Relaxed structures from a DFT study of NH2 adsorbed on Si-terminated MnP-type RhSi(011) (axes b < a < c)

They can include metastable forms and reference structures, such as a clean host or a free molecule. Learned potentials proposed many of the starting structures, and made any amorphous part.

A slab (H2NRh48Si48), relaxed in rev-vdW-DF2 with the first 48 atoms held:
99
Lattice="13.2151 0 0 -5.5688 11.9845 0 0 0 22.5" pbc="T T F"
Si 12.645 1.027 6
Si 5.431 1.414 6
Si 7.949 4.023 6
Si 0.735 4.41 6
Si 3.253 7.019 6
Si 9.255 7.406 6
Si -1.443 10.016 6
Si 4.559 10.403 6
Rh 10.353 0.718 6.726
Rh 1.421 2.201 6.726
Rh 5.657 3.714 6.726
Rh 9.94 5.197 6.726
Rh 0.961 6.71 6.726
Rh 5.244 8.194 6.726
Rh -3.735 9.707 6.726
Rh 0.548 11.19 6.726
Rh 3.475 0.243 6.992
Rh 7.711 1.756 6.992
Rh -1.221 3.239 6.992
Rh 3.015 4.752 6.992
Rh 7.298 6.235 6.992
Rh -1.681 7.748 6.992
Rh 2.602 9.231 6.992
Rh 6.838 10.744 6.992
Si 3.701 2.543 7.718
Si 9.702 2.93 7.718
Si -0.995 5.539 7.718
Si 5.006 5.926 7.718
Si 7.524 8.535 7.718
Si 0.31 8.922 7.718
Si 2.828 11.531 7.718
Si -4.386 11.918 7.718
Si 0.161 2.173 8.795
Si 6.162 2.559 8.795
Si 8.68 5.169 8.795
Si 1.466 5.556 8.795
Si 3.984 8.165 8.795
Si -3.23 8.552 8.795
Si -0.712 11.161 8.795
Si 5.289 11.548 8.795
Rh 6.848 0.35 9.521
Rh 11.084 1.863 9.521
Rh 2.152 3.346 9.521
Rh 6.388 4.859 9.521
Rh -2.544 6.343 9.521
Rh 1.692 7.856 9.521
Rh 5.975 9.339 9.521
Rh -3.004 10.852 9.521
Rh 4.224 1.395 9.729
Rh 8.439 2.925 9.729
Rh -0.471 4.391 9.731
Rh 3.74 5.915 9.724
Rh 8.048 7.387 9.716
Rh -0.952 8.913 9.73
Rh 3.352 10.383 9.731
Rh 7.569 11.907 9.731
Si 9.125 0.713 10.474
Si 1.929 1.085 10.489
Si 4.434 3.715 10.486
Si 10.447 4.08 10.476
Si -0.269 6.702 10.479
Si 5.755 7.068 10.469
Si 8.252 9.693 10.484
Si 1.056 10.07 10.48
Si 5.611 0.462 11.662
Si 11.715 0.793 11.666
Si 0.933 3.465 11.668
Si 6.963 3.819 11.705
Si 9.434 6.464 11.657
Si 2.316 6.779 11.66
Si 4.748 9.446 11.673
Si -2.383 9.788 11.667
Rh 7.71 1.586 12.245
Rh 3.032 4.571 12.244
Rh 7.142 6.17 12.214
Rh 3.311 0.17 12.267
Rh -1.379 3.168 12.252
Rh -1.68 7.576 12.26
Rh 2.443 9.157 12.255
Rh 6.837 10.563 12.26
Rh 0.721 1.179 12.51
Rh 5.015 2.632 12.464
Rh 9.228 4.164 12.488
Rh 0.32 5.639 12.496
Rh 4.536 7.139 12.464
Rh 8.842 8.639 12.506
Rh -0.153 10.158 12.503
Rh 4.144 11.631 12.491
Si 9.935 1.956 13.026
Si -1.99 5.341 13.033
Si 0.549 7.944 13.038
Si 6.532 8.305 13.049
Si -4.154 10.943 13.047
Si 1.843 11.34 13.035
Si 2.729 2.362 13.062
Si 5.244 4.95 13.303
N 5.411 4.909 15.013
H 6.029 5.541 15.515
H 5.023 4.173 15.597

A slab (H2NRh48Si48), relaxed in rev-vdW-DF2 with the first 48 atoms held:
99
Lattice="13.2151 0 0 -5.5688 11.9845 0 0 0 22.5" pbc="T T F"
Si 12.645 1.027 6
Si 5.431 1.414 6
Si 7.949 4.023 6
Si 0.735 4.41 6
Si 3.253 7.019 6
Si 9.255 7.406 6
Si -1.443 10.016 6
Si 4.559 10.403 6
Rh 10.353 0.718 6.726
Rh 1.421 2.201 6.726
Rh 5.657 3.714 6.726
Rh 9.94 5.197 6.726
Rh 0.961 6.71 6.726
Rh 5.244 8.194 6.726
Rh -3.735 9.707 6.726
Rh 0.548 11.19 6.726
Rh 3.475 0.243 6.992
Rh 7.711 1.756 6.992
Rh -1.221 3.239 6.992
Rh 3.015 4.752 6.992
Rh 7.298 6.235 6.992
Rh -1.681 7.748 6.992
Rh 2.602 9.231 6.992
Rh 6.838 10.744 6.992
Si 3.701 2.543 7.718
Si 9.702 2.93 7.718
Si -0.995 5.539 7.718
Si 5.006 5.926 7.718
Si 7.524 8.535 7.718
Si 0.31 8.922 7.718
Si 2.828 11.531 7.718
Si -4.386 11.918 7.718
Si 0.161 2.173 8.795
Si 6.162 2.559 8.795
Si 8.68 5.169 8.795
Si 1.466 5.556 8.795
Si 3.984 8.165 8.795
Si -3.23 8.552 8.795
Si -0.712 11.161 8.795
Si 5.289 11.548 8.795
Rh 6.848 0.35 9.521
Rh 11.084 1.863 9.521
Rh 2.152 3.346 9.521
Rh 6.388 4.859 9.521
Rh -2.544 6.343 9.521
Rh 1.692 7.856 9.521
Rh 5.975 9.339 9.521
Rh -3.004 10.852 9.521
Rh 4.225 1.395 9.731
Rh 8.442 2.919 9.731
Rh -0.472 4.391 9.729
Rh 3.743 5.921 9.729
Rh 8.048 7.387 9.73
Rh -0.956 8.912 9.723
Rh 3.352 10.383 9.715
Rh 7.567 11.909 9.73
Si 9.125 0.704 10.484
Si 1.929 1.082 10.481
Si 4.429 3.709 10.474
Si 10.448 4.082 10.489
Si -0.262 6.712 10.486
Si 5.751 7.076 10.476
Si 8.25 9.698 10.479
Si 1.059 10.065 10.469
Si 5.621 0.458 11.673
Si 11.704 0.8 11.667
Si 0.915 3.458 11.662
Si 7.019 3.79 11.666
Si 9.452 6.461 11.668
Si 2.266 6.815 11.706
Si 4.739 9.46 11.657
Si -2.38 9.776 11.66
Rh 3.014 4.582 12.245
Rh -1.664 7.568 12.244
Rh 2.446 9.167 12.214
Rh 3.316 0.169 12.255
Rh 7.71 1.575 12.261
Rh -1.385 3.166 12.267
Rh 7.141 6.165 12.252
Rh 6.839 10.572 12.26
Rh 0.719 1.17 12.503
Rh 5.017 2.643 12.491
Rh 9.24 4.176 12.51
Rh 0.319 5.629 12.464
Rh 4.532 7.161 12.488
Rh 8.839 8.636 12.496
Rh -0.16 10.135 12.464
Rh 4.145 11.636 12.507
Si 9.934 1.955 13.047
Si 2.716 2.352 13.035
Si 5.24 4.953 13.026
Si 6.529 8.338 13.033
Si -4.147 10.94 13.039
Si 1.836 11.301 13.049
Si -1.967 5.358 13.061
Si 0.548 7.948 13.304
N 0.718 7.894 15.013
H 1.326 8.53 15.523
H 0.321 7.159 15.592

A slab (H2NRh48Si48), relaxed in rev-vdW-DF2 with the first 48 atoms held:
99
Lattice="13.2151 0 0 -5.5688 11.9845 0 0 0 22.5" pbc="T T F"
Si 12.645 1.027 6
Si 5.431 1.414 6
Si 7.949 4.023 6
Si 0.735 4.41 6
Si 3.253 7.019 6
Si 9.255 7.406 6
Si -1.443 10.016 6
Si 4.559 10.403 6
Rh 10.353 0.718 6.726
Rh 1.421 2.201 6.726
Rh 5.657 3.714 6.726
Rh 9.94 5.197 6.726
Rh 0.961 6.71 6.726
Rh 5.244 8.194 6.726
Rh -3.735 9.707 6.726
Rh 0.548 11.19 6.726
Rh 3.475 0.243 6.992
Rh 7.711 1.756 6.992
Rh -1.221 3.239 6.992
Rh 3.015 4.752 6.992
Rh 7.298 6.235 6.992
Rh -1.681 7.748 6.992
Rh 2.602 9.231 6.992
Rh 6.838 10.744 6.992
Si 3.701 2.543 7.718
Si 9.702 2.93 7.718
Si -0.995 5.539 7.718
Si 5.006 5.926 7.718
Si 7.524 8.535 7.718
Si 0.31 8.922 7.718
Si 2.828 11.531 7.718
Si -4.386 11.918 7.718
Si 0.161 2.173 8.795
Si 6.162 2.559 8.795
Si 8.68 5.169 8.795
Si 1.466 5.556 8.795
Si 3.984 8.165 8.795
Si -3.23 8.552 8.795
Si -0.712 11.161 8.795
Si 5.289 11.548 8.795
Rh 6.848 0.35 9.521
Rh 11.084 1.863 9.521
Rh 2.152 3.346 9.521
Rh 6.388 4.859 9.521
Rh -2.544 6.343 9.521
Rh 1.692 7.856 9.521
Rh 5.975 9.339 9.521
Rh -3.004 10.852 9.521
Rh 4.227 1.406 9.744
Rh 8.441 2.92 9.731
Rh -0.469 4.394 9.732
Rh 3.74 5.916 9.729
Rh -0.95 8.913 9.734
Rh 3.349 10.384 9.731
Rh 7.567 11.909 9.731
Rh 8.044 7.386 9.785
Si 9.126 0.709 10.481
Si 1.929 1.088 10.488
Si 4.399 3.72 10.494
Si 10.458 4.082 10.463
Si -0.27 6.705 10.487
Si 5.752 7.07 10.477
Si 8.246 9.711 10.486
Si 1.056 10.072 10.484
Si 6.974 3.79 11.614
Si 5.617 0.473 11.668
Si 11.709 0.81 11.665
Si 0.932 3.477 11.672
Si 9.45 6.482 11.659
Si 2.314 6.787 11.668
Si 4.748 9.469 11.659
Si -2.377 9.798 11.667
Rh 3.319 0.185 12.279
Rh 7.709 1.596 12.262
Rh -1.381 3.178 12.26
Rh 3.006 4.582 12.318
Rh 7.158 6.119 12.307
Rh -1.682 7.589 12.276
Rh 2.452 9.164 12.261
Rh 6.834 10.586 12.271
Rh 0.717 1.18 12.507
Rh 5.021 2.663 12.486
Rh 9.232 4.177 12.463
Rh 0.315 5.651 12.511
Rh 4.55 7.153 12.46
Rh 8.825 8.645 12.502
Rh -0.149 10.166 12.508
Rh 4.144 11.645 12.505
Si 9.934 1.97 13.035
Si -1.984 5.35 13.036
Si 0.551 7.954 13.047
Si -4.149 10.951 13.04
Si 1.843 11.344 13.043
Si 2.711 2.356 13.066
Si 6.507 8.365 13.065
Si 5.19 4.955 13.202
N 6.505 5.242 14.381
H 7.071 4.461 14.724
H 6.439 5.995 15.069
